Relaxed structures: In0.8125Al0.1875As/In0.0625Al0.625Ga0.3125As0.1875Sb0.8125 on In0.875Al0.125As(001)

Each layer is strained to the substrate's lattice, and an alloy is one quasirandom cell.

Bulk In0.0625Al0.625Ga0.3125As0.1875Sb0.8125, strained in its (001) plane (10 Al, 3 As, 5 Ga, 1 In and 13 Sb atoms), relaxed in r2SCAN+rVV10:
32
Lattice="8.5334 0 0 0 8.5334 0 0 0 12.2374" pbc="T T T"
Al 4.223 4.162 0.669
Al 4.152 0.081 0.773
Al 0.025 4.281 0.76
Al 0.115 8.518 0.87
As 2.159 0.004 2.275
Sb 6.38 0.019 2.26
Sb 6.371 4.235 2.277
Sb 2.151 4.268 2.304
Al 2.136 2.019 3.734
Al 2.153 6.519 3.718
Al 6.387 6.421 3.83
Ga 6.403 2.1 3.854
Sb 0.053 6.446 5.342
Sb 4.219 6.445 5.345
Sb 0.035 2.094 5.352
Sb 4.238 2.093 5.351
Al 4.239 4.276 6.846
Al 0.039 4.264 6.866
Ga 4.167 8.53 6.948
Ga 0.111 0.011 6.969
As 2.157 0.026 8.432
Sb 6.392 4.336 8.379
Sb 6.391 8.476 8.365
Sb 2.154 4.24 8.451
Al 2.144 6.512 9.845
Ga 2.208 2.037 9.942
Ga 6.396 6.428 9.967
In 6.297 2.116 10.061
Sb 0.116 2.094 11.54
As 4.12 2.086 11.544
Sb 0.033 6.439 11.459
Sb 4.238 6.425 11.47

A superlattice of the two layers (22 Al, 28 As, 6 Ga, 20 In and 20 Sb atoms), relaxed in r2SCAN:
96
Lattice="8.5334 0 0 0 8.5334 0 0 0 36.2636" pbc="T T T"
In 8.526 4.302 0.708
Al 4.271 4.288 0.758
In 4.304 8.518 0.769
In 8.484 8.499 0.807
As 2.222 4.272 2.135
As 6.31 4.376 2.201
As 2.146 8.528 2.259
As 6.373 8.425 2.385
In 2.17 2.17 3.722
In 6.366 2.182 3.721
In 2.17 6.362 3.735
Al 6.363 6.35 3.736
As 8.434 6.377 5.11
As 0.002 2.14 5.196
As 4.368 6.287 5.226
As 4.268 2.234 5.306
Al 4.283 4.277 6.69
In 8.52 4.281 6.697
In 4.283 8.509 6.688
In 8.515 8.505 6.691
As 2.241 4.274 8.097
As 6.294 4.26 8.121
As 2.145 8.523 8.218
As 6.388 8.531 8.244
In 2.18 2.175 9.716
In 6.362 2.171 9.718
In 2.18 6.355 9.708
In 6.357 6.354 9.708
As 8.526 2.153 11.204
As -0.001 6.369 11.169
As 4.284 2.239 11.338
As 4.271 6.289 11.311
In 8.503 4.28 12.749
In 4.284 8.516 12.735
In 8.514 8.509 12.69
Al 4.294 4.281 12.756
As 2.234 4.268 14.12
As 2.121 8.53 14.204
As 6.299 4.363 14.251
As 6.411 8.427 14.282
In 6.386 2.123 15.701
In 2.15 2.159 15.681
In 2.154 6.372 15.691
Al 6.383 6.403 15.704
As 8.443 6.396 17.132
As 0.011 2.134 17.219
As 4.362 6.416 17.173
As 4.259 2.116 17.257
Al 4.302 4.282 18.495
Al 8.503 4.282 18.475
Al 0.069 8.516 18.501
Al 4.201 8.517 18.546
As 2.122 8.514 19.93
Sb 2.128 4.283 19.986
Sb 6.416 8.528 20.022
Sb 6.41 4.263 20.102
Al 2.133 2.012 21.399
Al 2.12 6.522 21.423
Ga 6.413 2.087 21.599
Al 6.418 6.437 21.628
Sb 0.06 2.091 23.069
Sb 4.22 2.087 23.055
Sb 0.077 6.449 23.114
Sb 4.196 6.451 23.058
Al 0.048 4.252 24.604
Al 4.229 4.274 24.559
Ga 0.122 0.025 24.708
Ga 4.155 8.532 24.669
Sb 6.388 4.333 26.1
Sb 6.387 8.485 26.086
As 2.16 0.031 26.165
Sb 2.158 4.239 26.188
Al 2.141 6.519 27.575
Ga 2.207 2.033 27.675
Ga 6.396 6.434 27.691
In 6.296 2.118 27.795
Sb 4.231 6.435 29.196
Sb 0.037 6.459 29.197
Sb 0.119 2.083 29.278
As 4.112 2.084 29.268
Al 4.198 4.162 30.613
Al 4.144 0.088 30.744
Al 0.046 4.285 30.709
Al 0.12 8.524 30.881
Sb 6.353 0.034 32.244
Sb 6.365 4.237 32.163
As 2.18 0.016 32.292
Sb 2.153 4.267 32.283
Al 6.346 6.381 33.738
Al 2.181 6.51 33.719
Al 2.153 2.039 33.763
Ga 6.377 2.158 33.793
Sb 0 6.439 35.206
Sb 8.521 2.099 35.292
Sb 4.258 6.328 35.342
Sb 4.274 2.209 35.371
